Relaxed surfaces of TiRu3O8 (Immm)

Miller indices refer to the conventional cell with roughly a = 6.1 Å, b = 6.5 Å, c = 6.5 Å. A slab's termination, or an adsorbate's site, needn't be the most stable one. Unless it was free, the lattice is the bulk crystal's, which may come from another functional.

A (211) slab (80 O, 30 Ru and 10 Ti atoms), relaxed in r2SCAN:
120
Lattice="9.2698 0 0 -0.0202 10.9888 0 0 0 26.2461" pbc="T T F"
O 3.637 3.879 7.421
O 3.627 9.374 7.421
O 3.312 1.128 7.47
O 7.922 1.203 7.458
O 8.323 3.944 7.494
O 3.302 6.622 7.47
O 7.913 6.697 7.458
O 8.313 9.438 7.494
Ru 2.462 2.646 8.158
Ru 7.112 2.661 8.23
Ru 4.467 5.383 8.174
Ru 2.452 8.14 8.158
Ru 7.102 8.156 8.23
Ru 4.457 10.877 8.174
Ti 9.125 5.394 8.286
Ti 9.115 10.889 8.286
O 0.965 1.543 8.79
O 0.955 7.038 8.79
O 5.582 1.554 8.908
O 1.409 4.29 8.889
O 5.941 4.291 8.853
O 5.571 7.048 8.908
O 1.399 9.784 8.889
O 5.932 9.786 8.853
O 3.695 0.026 9.939
O 7.906 2.707 9.948
O 3.21 2.784 9.902
O 8.317 5.445 9.893
O 3.685 5.521 9.939
O 7.896 8.202 9.948
O 3.199 8.278 9.902
O 8.307 10.939 9.893
Ti 4.726 1.546 10.61
Ru 0.036 1.576 10.604
Ru 6.896 4.281 10.611
Ti 4.716 7.041 10.61
Ru 0.026 7.07 10.604
Ru 6.886 9.775 10.611
Ru 2.293 4.336 10.662
Ru 2.283 9.83 10.662
O 1.371 0.454 11.345
O 5.537 3.116 11.33
O 1.36 5.949 11.345
O 5.527 8.61 11.33
O 6.059 0.376 11.411
O 0.899 3.205 11.41
O 6.049 5.871 11.411
O 0.889 8.699 11.41
O 3.723 1.552 12.309
O 3.713 7.046 12.309
O 8.365 1.61 12.427
O 3.278 4.292 12.398
O 7.803 4.351 12.381
O 8.354 7.104 12.427
O 3.268 9.787 12.397
O 7.793 9.846 12.381
Ru 2.322 0.404 13.066
Ti 0 3.169 13.123
Ru 4.635 3.169 13.123
Ru 2.312 5.898 13.066
Ti -0.01 8.664 13.123
Ru 4.625 8.664 13.123
Ru 6.958 0.44 13.181
Ru 6.948 5.934 13.18
O 5.992 2.046 13.849
O 0.905 4.729 13.819
O 5.982 7.541 13.849
O 0.895 10.223 13.819
O 1.467 1.987 13.865
O 5.547 4.786 13.937
O 1.456 7.481 13.865
O 5.537 10.281 13.937
O 3.221 0.468 14.835
O 8.37 3.134 14.836
O 3.21 5.962 14.835
O 8.36 8.628 14.836
O 7.91 0.39 14.901
O 3.733 3.222 14.916
O 7.899 5.884 14.901
O 3.723 8.717 14.916
Ru 6.977 2.003 15.584
Ru 2.374 2.057 15.635
Ti 4.544 4.792 15.636
Ru 9.234 4.763 15.642
Ru 6.967 7.497 15.584
Ru 2.364 7.552 15.635
Ti 4.534 10.287 15.636
Ru 9.224 10.257 15.642
O 5.585 0.818 16.307
O 1.364 3.631 16.298
O 6.06 3.555 16.344
O 5.575 6.312 16.307
O 6.05 9.049 16.344
O 1.354 9.125 16.298
O 0.953 0.894 16.353
O 0.943 6.388 16.353
O 3.688 4.784 17.339
O 3.678 10.279 17.339
O 3.328 2.047 17.393
O 7.861 2.049 17.357
O 3.318 7.542 17.393
O 7.851 7.543 17.357
O 8.305 4.795 17.456
O 8.295 10.289 17.456
Ti 0.145 0.944 17.96
Ru 2.158 3.677 18.016
Ti 0.134 6.439 17.96
Ru 2.148 9.171 18.016
Ru 4.803 0.956 18.073
Ru 6.808 3.692 18.088
Ru 4.793 6.45 18.072
Ru 6.798 9.187 18.088
O 0.947 2.394 18.752
O 5.633 2.459 18.825
O 1.347 5.136 18.788
O 5.958 5.211 18.776
O 0.937 7.889 18.752
O 5.623 7.953 18.825
O 1.337 10.63 18.788
O 5.948 10.705 18.776

A (111) slab (48 O, 18 Ru and 6 Ti atoms), relaxed in r2SCAN:
72
Lattice="8.8252 0 0 -3.9461 7.8819 0 0 0 25.9263" pbc="T T F"
O 0.93 3.288 7.321
Ru -0.906 3.129 7.65
O 6.1 3.534 7.664
O 5.636 6.244 8.14
O 3.353 2.134 8.216
O 7.835 1.437 8.413
Ru 2.358 3.716 8.455
O 1.531 5.541 8.637
Ti -3.773 7.768 8.795
O -1.036 4.463 9.03
O 5.423 0.575 9.201
Ru 5.824 4.575 9.229
Ru 3.611 0.725 9.372
O 3.867 4.504 9.482
O 1.546 0.729 9.593
O 1.381 3.44 10.081
Ti 0.56 5.299 10.081
O 3.888 7.304 10.091
Ru 6.827 1.172 10.216
O -0.505 6.861 10.305
O 5.867 2.945 10.393
O 3.383 1.712 10.983
O 5.862 5.625 10.952
Ru 3.881 5.635 11.145
O -0.548 1.93 11.273
Ru 1.459 1.857 11.253
O 1.938 5.87 11.381
O -0.494 4.673 11.783
O 5.836 0.75 11.922
Ru -1.536 6.363 11.98
Ti 5.046 2.454 12.059
O 3.923 4.068 12.248
O 1.378 0.195 12.286
O 3.805 6.782 12.777
O 1.513 2.975 12.864
Ru -0.451 3.099 12.881
Ru 1.846 6.948 13.037
O 6.415 3.265 13.142
O -0.118 7.072 13.054
O 3.963 1.97 13.633
O -2.529 5.979 13.67
Ru 2.93 3.684 13.938
Ti -3.651 7.593 13.859
O -0.495 1.415 13.996
O 1.888 5.374 14.135
O -0.543 4.177 14.537
O 5.889 0.235 14.646
Ru 3.882 0.308 14.666
Ru 6.339 4.412 14.774
O 1.958 0.452 14.936
O 4.357 4.422 14.966
O 4.353 7.102 15.526
O 1.9 3.186 15.613
Ru 7.339 0.993 15.702
O 6.332 2.744 15.828
Ti 0.835 4.747 15.836
O 0.013 6.606 15.838
O 3.795 1.435 16.325
O -2.473 5.543 16.436
Ru 1.729 1.44 16.547
O -0.082 1.59 16.717
Ru 4.395 5.472 16.69
O 2.43 5.585 16.887
Ti 5.167 2.28 17.123
O -0.137 4.505 17.281
O 6.331 0.728 17.505
Ru -0.963 6.33 17.463
O 1.988 0.03 17.702
O 4.583 3.803 17.778
O 4.118 6.512 18.256
Ru 2.3 6.918 18.268
O 0.464 6.757 18.599
